Relaxed crystal structures

HgTe (P3221), relaxed in optB86b-vdW:
{"group": "P3_221", "cell": {"a": 4.571, "c": 10.293}, "sites": [["Hg", "3a", 0.3416, 0, "2/3"], ["Te", "3b", 0.4611, 0, "1/6"]]}

Li2Te (Fm-3m), relaxed in optB86b-vdW:
{"group": "Fm-3m", "cell": {"a": 6.493}, "sites": [["Te", "4a", 0, 0, 0], ["Li", "8c", 0.25, 0.25, 0.25]]}

KLiMgTe2 (I-4m2), relaxed in optB86b-vdW:
{"group": "I-4m2", "cell": {"a": 4.519, "c": 14.894}, "sites": [["K", "2a", 0, 0, 0], ["Li", "2c", 0, 0.5, 0.25], ["Mg", "2d", 0, 0.5, 0.75], ["Te", "4e", 0, 0, 0.3621]]}

Li6MgTe4 (P42/nmc), relaxed in optB86b-vdW:
{"group": "P4_2/nmc", "origin": 2, "cell": {"a": 9.196, "c": 6.58}, "sites": [["Mg", "2b", 0.75, 0.25, 0.25], ["Li", "4d", 0.25, 0.25, 0.2291], ["Li", "8f", 0.4831, 0.5169, 0.25], ["Te", "8g", 0.25, 1.006, -0.0225]]}

NaLi5MgTe4 (Pmmn), relaxed in optB86b-vdW:
{"group": "Pmmn", "origin": 2, "cell": {"a": 9.364, "b": 9.356, "c": 6.68}, "sites": [["Mg", "2b", 0.25, 0.75, 0.7342], ["Na", "2a", 0.25, 0.25, 0.2298], ["Li", "2a", 0.25, 0.25, 0.7307], ["Li", "8g", 0.4843, 0.5149, 0.2476], ["Te", "4e", 0.25, 0.9969, 0.9667], ["Te", "4f", 0.9967, 0.25, 0.4968]]}

NaLi5MgTe4 (C2/c), relaxed in optB86b-vdW:
{"group": "C2/c", "cell": {"a": 13.264, "b": 13.011, "c": 6.732, "beta": 92.79}, "sites": [["Na", "4e", 0, 0.0443, 0.25], ["Li", "4e", 0, 0.4874, 0.25], ["Li", "8f", 0.2303, 0.2484, 0.2544], ["Li", "8f", 0.2408, 0.4992, 0.7831], ["Mg", "4e", 0, 0.7509, 0.25], ["Te", "8f", 0.1227, 0.3747, 0.5215], ["Te", "8f", 0.1426, 0.1236, 0.9531]]}

NaLiTe (Pnma), relaxed in optB86b-vdW:
{"group": "Pnma", "cell": {"a": 7.654, "b": 4.585, "c": 8.31}, "sites": [["Na", "4c", 0.0149, 0.25, 0.6851], ["Li", "4c", 0.1434, 0.25, 0.071], ["Te", "4c", 0.2743, 0.25, 0.3921]]}

Li5AlTe4 (Pmmn), relaxed in optB86b-vdW:
{"group": "Pmmn", "origin": 2, "cell": {"a": 9.129, "b": 8.874, "c": 6.581}, "sites": [["Al", "2b", 0.25, 0.75, 0.739], ["Li", "2a", 0.25, 0.25, 0.7051], ["Li", "8g", 0.4694, 0.5121, 0.2476], ["Te", "4e", 0.25, 0.9998, 0.956], ["Te", "4f", 0.9927, 0.25, 0.4778]]}

NaLi5BeTe4 (C2/c), relaxed in optB86b-vdW:
{"group": "C2/c", "cell": {"a": 12.758, "b": 12.489, "c": 6.682, "beta": 93.44}, "sites": [["Na", "4e", 0, 0.0579, 0.25], ["Li", "4e", 0, 0.4849, 0.25], ["Li", "8f", 0.2224, 0.2477, 0.2529], ["Li", "8f", 0.2408, 0.4991, 0.8018], ["Be", "4e", 0, 0.7528, 0.25], ["Te", "8f", 0.1133, 0.3647, 0.5379], ["Te", "8f", 0.1346, 0.1296, 0.9306]]}

Li6CaTe4 (P42/nmc), relaxed in optB86b-vdW:
{"group": "P4_2/nmc", "origin": 2, "cell": {"a": 9.502, "c": 6.568}, "sites": [["Ca", "2b", 0.75, 0.25, 0.25], ["Li", "4d", 0.25, 0.25, 0.2371], ["Li", "8f", 0.4824, 0.5176, 0.25], ["Te", "8g", 0.25, 0.0161, 0.988]]}

NaLi5MgTe4 (P21/m), relaxed in optB86b-vdW:
{"group": "P2_1/m", "cell": {"a": 7.995, "b": 4.596, "c": 15.299, "beta": 99.9}, "sites": [["Na", "2e", 0.2642, 0.25, -0.0036], ["Mg", "2e", 0.973, 0.25, 0.1811], ["Li", "2e", 0.4865, 0.75, 0.1855], ["Li", "2e", 0.6801, 0.25, 0.3111], ["Li", "2e", 0.1975, 0.75, 0.3131], ["Li", "2e", 0.3998, 0.25, 0.438], ["Li", "2e", 0.8925, 0.75, 0.4354], ["Te", "2e", 0.6267, 0.25, 0.1292], ["Te", "2e", 0.1316, 0.75, 0.1286], ["Te", "2e", 0.0423, 0.25, 0.3751], ["Te", "2e", 0.5442, 0.75, 0.3774]]}

NaLi5MgTe4 (R3m), relaxed in optB86b-vdW:
{"group": "R3m", "cell": {"a": 4.625, "c": 45.356}, "sites": [["Na", "3a", 0, 0, 0], ["Mg", "3a", 0, 0, 0.7387], ["Li", "3a", 0, 0, 0.4492], ["Li", "3a", 0, 0, 0.1581], ["Li", "3a", 0, 0, 0.8684], ["Li", "3a", 0, 0, 0.5749], ["Li", "3a", 0, 0, 0.284], ["Te", "3a", 0, 0, 0.3864], ["Te", "3a", 0, 0, 0.8019], ["Te", "3a", 0, 0, 0.2177], ["Te", "3a", 0, 0, 0.6342]]}

NaLiMgTe2 (P3m1), relaxed in optB86b-vdW:
{"group": "P3m1", "cell": {"a": 4.603, "c": 7.607}, "sites": [["Na", "1a", 0, 0, 0], ["Te", "1b", "1/3", "2/3", 0.2785], ["Mg", "1c", "2/3", "1/3", 0.4115], ["Li", "1b", "1/3", "2/3", 0.6764], ["Te", "1c", "2/3", "1/3", 0.7738]]}
